Relaxed structures: amorphous Sn65In24Zn11 oxide

A learned potential made each cell by melting and quenching, and DFT then relaxed it at 0 K.

A cell of the glass, with its volume free (In8O62Sn23Zn4), relaxed in r2SCAN+rVV10:
97
Lattice="10.6189 0 0 0 10.6189 0 0 0 10.6189" pbc="T T T"
O 4.358 2.739 0.09
In 10.076 9.673 0.067
In 7.044 6.729 0.202
O 6.586 0.545 0.292
O 10.463 4.57 0.42
O 7.991 8.823 0.353
Sn 4.228 8.34 0.765
Sn 4.326 4.519 0.942
O 7.716 3.236 0.98
Sn 1.142 3.013 1.072
O 9.072 0.482 1.389
O 2.018 1.227 1.357
In 4.498 1.167 1.419
O 8.656 6.271 1.418
O 6.156 5.208 1.654
O 5.961 7.967 1.81
O 0.328 9.113 1.868
Sn 8.941 4.343 2.037
O 3.846 6.312 2.045
O 1.059 6.571 2.028
Sn 7.468 9.935 2.142
O 2.585 3.953 2.201
O 3.071 8.805 2.322
O 10.355 2.914 2.523
Sn 1.709 10.319 2.641
Sn 9.88 7.37 2.671
O 5.544 10.352 2.702
O 4.855 2.783 2.928
Zn 9.72 1.24 3.17
Sn 5.704 6.465 3.155
O 8.438 8.587 3.19
Sn 2.368 7.179 3.472
O 3.287 0.559 3.576
O 9.706 5.484 3.567
O 8.003 0.662 3.732
O 7.841 3.728 3.782
Sn 3.17 3.681 4.07
O 0.477 0.166 4.202
O 4.962 4.91 4.337
O 0.405 7.538 4.355
O 4.487 7.554 4.402
Sn 4.514 9.62 4.371
Sn 6.081 3.162 4.529
O 7.169 6.558 4.53
O 2.401 8.943 4.712
O 2.46 5.586 4.787
O 1.605 2.741 4.88
Sn 8.566 5.092 5.164
O 6.432 9.394 5.317
In 2.395 0.967 5.52
O 4.215 2.803 5.614
Sn 0.46 9.096 5.634
Sn 7.976 0.25 5.688
O 6.541 1.631 5.692
Zn 4.336 5.906 5.905
O 9.051 9.211 5.937
O 4.179 0.058 6.025
Zn 0.052 2.682 6.015
O 10.185 4.488 6.183
Sn 7.206 7.806 6.204
O 7.088 4.211 6.26
O 9.44 1.352 6.526
O 8.721 6.555 6.541
In 1.205 5.75 6.557
O 1.284 10.486 6.895
Sn 5.142 1.444 7.129
O 5.786 6.527 7.113
O 0.546 7.689 7.119
O 3.121 5.353 7.474
O 3.531 8.669 7.737
O 6.494 0.173 7.824
O 0.981 2.883 7.951
Zn 10.516 0.802 8.132
O 5.25 3.212 8.108
O 7.846 8.378 8.125
O 3.378 1.318 8.175
Sn 6.711 4.589 8.231
Sn 9.51 7.152 8.302
In 3.138 3.403 8.649
O 0.277 5.581 8.573
In 4.239 6.94 8.578
O 8.22 3.154 8.83
Sn 2.73 10.088 8.765
Sn 10.129 3.806 9.04
O 8.077 5.819 9.147
O 8.83 0.206 9.261
Sn 6.996 9.724 9.406
O 0.972 10.446 9.5
O 5.332 5.399 9.735
O 5.636 8.171 9.82
O 10.369 7.73 9.987
O 2.944 7.341 10.213
O 10.385 2.182 10.261
O 2.382 4.39 10.352
Sn 8.307 1.737 10.529
In 1.181 6.268 10.582
O 3.834 10.167 10.592

A cell of the glass, with its volume free (In8O62Sn23Zn4), relaxed in r2SCAN+rVV10:
97
Lattice="10.7915 0 0 0 10.7915 0 0 0 10.7915" pbc="T T T"
O 6.503 7.654 0.141
O 9.624 7.648 0.288
O 3.066 2.041 0.45
Sn 0.323 6.31 0.565
Zn 4.885 6.941 0.671
O 1.419 10.388 0.839
O 0.091 2.113 1.012
O 7.96 4.313 1.034
Zn 7.614 10.616 1.007
O 6.338 1.312 1.055
O 4.312 5.157 1.137
O 4.346 10.204 1.058
O 9.529 10.427 1.052
O 1.708 4.648 1.159
Sn 2.81 8.998 1.566
O 1.445 7.326 1.974
O 7.62 6.541 2.061
O 10.292 5.441 2.192
Sn 0.098 0.423 2.316
O 6.649 9.608 2.363
Sn 0.492 3.554 2.483
Sn 2.955 5.72 2.539
O 3.987 7.507 2.452
Sn 5.225 0.276 2.723
Sn 8.424 4.913 2.901
O 4.194 1.855 3.194
O 9.569 8.313 3.242
O 9.444 3.218 3.283
Sn 7.558 8.108 3.278
O 1.147 1.873 3.357
O 3.587 9.905 3.512
O 9.247 0.54 3.57
O 0.839 9.978 3.728
O 1.444 4.822 3.82
O 6.945 4.03 3.993
O 4.095 4.932 4.029
In 0.153 6.864 4.018
In 7.99 2.062 4.27
O 6.029 7.198 4.27
O 6.421 0.702 4.411
In 2.775 1.192 4.461
O 9.134 5.819 4.585
In 4.037 8.068 4.568
O 2.248 6.974 4.69
Sn 9.868 9.786 4.727
O 7.9 9.221 4.959
Sn 5.845 5.315 5.058
Sn 2.691 5.077 5.579
O 2.732 3.075 5.798
O 10.37 8.13 5.873
Sn 6.52 10.226 6.032
Zn 8.766 4.604 6.104
O 4.755 9.257 6.081
O 8.292 2.752 6.226
O 2.268 0.329 6.308
O 4.389 6.076 6.303
O 10.268 0.089 6.438
O 7.194 5.959 6.579
O 5.072 0.922 6.812
O 5.664 3.891 6.811
Sn 8.851 7.471 7.209
Zn 0.687 9.408 7.173
O 7.599 0.583 7.268
O 1.779 5.558 7.277
O 9.787 5.685 7.312
O 7.263 8.796 7.308
In 1.939 2.183 7.417
O 10.754 2.978 7.409
Sn 3.705 10.291 7.504
Sn 6.412 2.233 7.608
Sn 9.4 1.485 7.659
O 2.426 8.712 7.772
Sn 5.693 5.56 8.046
O 10.192 8.612 8.412
Sn 0.308 4.798 8.514
O 5.018 7.423 8.483
Sn 2.98 7.056 8.8
O 2.717 0.769 8.892
O 8.077 2.487 8.893
O 7.92 7.106 8.946
O 3.873 5.211 8.981
O 5.061 10.085 9.009
O 10.577 0.548 9.249
Sn 6.489 8.651 9.181
O 1.588 3.275 9.333
O 5.35 2.479 9.378
O 1.295 6.313 9.615
O 6.649 4.931 9.693
O 7.801 9.995 9.931
Sn 9.73 9.484 10.107
O 9.897 5.093 10.172
In 4.574 0.819 10.383
Sn 1.346 1.381 10.379
In 3.327 3.969 10.533
In 7.014 2.996 10.64
Sn 7.999 6.148 10.718
O 3.266 7.891 10.656

A cell of the glass, with its volume free (In8O64Sn24Zn4), relaxed in r2SCAN+rVV10:
100
Lattice="11.0945 0 0 0 11.0945 0 0 0 11.0945" pbc="T T T"
O 9.853 2.888 0.341
O 4.738 1.704 0.376
O 10.292 6.877 0.505
O 3.069 10.095 0.722
O 7.8 1.003 0.781
Sn 1.992 4.601 1.102
O 4.994 7.455 1.108
Sn 3.063 8.073 1.252
O 0.745 0.963 1.377
Sn 2.894 1.006 1.36
Zn 7.407 4.568 1.561
Sn 9.088 7.817 1.725
Sn 6.122 1.606 1.762
O 9.882 9.681 1.769
O 0.128 4.487 1.878
O 7.413 8.942 2.009
O 2.521 2.932 2.122
Sn 10.605 2.554 2.229
O 2.507 6.213 2.152
O 1.242 8.577 2.168
O 7.932 6.268 2.313
O 4.591 0.517 2.503
O 6.321 3.414 2.548
Sn 0.474 10.448 2.616
Sn 5.786 8.038 2.818
In 8.325 10.687 2.854
O 8.94 3.54 3.101
O 3.787 8.594 3.171
O 2.227 0.179 3.345
O 10.014 0.818 3.277
O 7.079 1.08 3.52
In 1.206 6.984 3.592
O 10.043 7.334 3.573
O 0.445 2.726 4.012
In 9.034 5.48 3.97
Sn 3.965 10.468 4.058
Sn 2.312 3.271 4.204
O 5.861 9.71 4.166
O 4.255 3.245 4.289
Sn 7.358 2.874 4.384
O 6.457 7.214 4.523
O 0.294 9.805 4.554
O 1.678 5.154 4.7
O 8.547 9.681 4.752
O 7.27 4.805 4.911
Zn 10.355 1.686 5.126
Sn 10.063 8.488 5.414
O 4.305 0.73 5.539
O 0.663 7.387 5.588
Sn 6.892 8.947 5.744
O 3.1 9.587 5.824
O 8.845 2.628 5.854
O 9.856 5.454 5.901
O 6.359 2.468 6.11
O 2.378 2.621 6.143
Sn 6.036 5.869 6.106
Sn 1.303 10.399 6.23
Sn 4.386 2.781 6.256
O 0.186 0.892 6.542
Sn 0.755 5.488 6.469
O 4.544 4.763 6.646
O 8.505 7.883 6.554
O 5.765 7.712 6.937
O 6.376 10.473 6.981
O 10.867 9.408 7.146
Sn 4.326 10.732 7.224
O 0.067 3.74 7.322
Sn 9.127 4.106 7.319
O 7.334 5.282 7.644
In 7.065 1.308 7.686
O 2.34 0.136 7.832
O 1.72 6.373 7.901
In 1.237 2.137 7.986
O 4.82 1.487 8.096
In 8.587 7.195 8.515
O 8.357 2.741 8.642
O 2.795 3.549 8.567
O 9.74 5.482 8.761
Zn 5.253 7.969 8.888
O 4.284 9.593 8.859
Sn 10.234 10.291 8.866
O 8.308 0.079 9.026
O 4.592 6.139 9.117
O 10.734 1.124 9.31
Sn 2.7 5.546 9.383
O 5.884 3.387 9.522
Sn 6.386 5.263 9.565
O 9.59 8.575 9.598
O 6.896 7.221 9.674
Sn 4.081 2.667 9.839
In 2.608 10.393 9.822
O 0.726 9.723 9.949
Sn 8.934 1.622 10.237
O 2.544 1.384 10.373
O 1.037 4.86 10.436
Zn 0.38 7.919 10.473
O 2.316 7.36 10.578
In 10.052 4.94 10.802
O 7.887 4.821 10.868
O 3.584 4.415 10.978

A cell of the glass, with its volume free (In8O62Sn23Zn4), relaxed in r2SCAN+rVV10:
97
Lattice="10.6056 0 0 0 10.6056 0 0 0 10.6056" pbc="T T T"
O 10.147 9.482 0.239
Sn 9.221 5.266 0.267
O 2.092 7.257 0.327
Sn 3.547 8.707 0.356
Zn 5.992 5.951 0.504
Sn 7.509 2.48 0.586
O 1.137 2.127 0.748
In 8.302 8.598 1.001
O 2.942 10.536 0.964
In 2.86 4.263 1.057
O 0.795 4.874 1.281
In 0.927 0.063 1.521
O 8.907 3.765 1.544
O 3.872 2.426 1.595
O 9.754 6.873 1.641
Sn 1.19 6.756 2.094
O 7.494 10.4 2.099
O 4.475 8.319 2.182
O 6.747 2.45 2.383
In 0.072 3.13 2.412
O 5.743 5.589 2.491
O 1.387 8.736 2.541
O 10.012 1.143 2.554
O 2.891 5.773 2.617
O 7.374 7.756 2.668
In 6.025 9.361 3.202
O 1.914 3.162 3.448
O 1.962 0.492 3.51
Sn 6.657 4.096 3.452
Sn 4.34 6.749 3.527
Sn 3.557 1.753 3.573
Sn 9.012 7.033 3.565
Sn 8.689 0.26 3.678
O 9.665 9.022 3.715
O 8.528 5.034 3.809
O 0.365 6.318 3.971
O 4.838 3.299 4.059
O 5.047 0.418 4.218
Sn 1.252 9.459 4.482
O 2.735 7.732 4.723
O 5.462 8.039 4.771
O 7.844 1.733 4.919
O 10.071 3.167 4.907
O 7.458 9.813 5.052
O 4.58 5.799 5.295
O 10.131 0.15 5.442
Sn 1.399 3.141 5.412
O 6.689 4.622 5.433
O 8.359 7.08 5.491
O 3.151 2.2 5.668
Sn 1.432 6.567 5.75
Sn 6.266 0.748 5.906
O 2.367 4.757 5.95
Sn 8.661 4.848 5.92
O 0.339 8.282 5.896
Sn 4.437 3.857 5.97
Zn 4.037 8.85 6.004
O 2.505 10.036 6.001
Sn 6.2 6.71 6.28
Sn 8.99 9 6.28
Sn 9.408 1.801 6.416
O 10.446 5.47 6.627
O 5.691 2.414 6.82
O 0.625 2.546 7.207
O 8.444 3.313 7.236
O 5.158 10.226 7.161
O 8.284 0.378 7.391
O 4.719 7.576 7.446
O 7.215 8.291 7.36
O 7.519 5.705 7.572
O 4.888 4.73 7.719
O 1.947 6.639 7.814
In 2.269 0.015 7.893
O 9.708 8.742 8.187
In 6.599 3.655 8.353
Sn 0.641 5.24 8.457
Zn 8.346 7.175 8.687
Sn 5.805 9.003 8.677
O 0.374 0.583 8.755
In 3.767 6.103 8.842
O 2.882 1.641 9.042
O 2.469 9.043 9.171
Sn 9.142 10.441 9.242
O 2.1 4.19 9.313
Sn 0.926 2.433 9.405
O 10.071 3.915 9.427
O 10.176 6.54 9.529
Zn 0.742 8.221 9.57
O 7.488 9.413 9.811
O 5.904 2.111 9.953
O 5.005 7.557 10.008
O 4.904 10.098 10.108
O 8.884 1.53 10.204
O 7.377 4.273 10.204
Sn 4.155 1.291 10.545
O 4.384 5.026 10.53
O 7.749 6.747 10.564
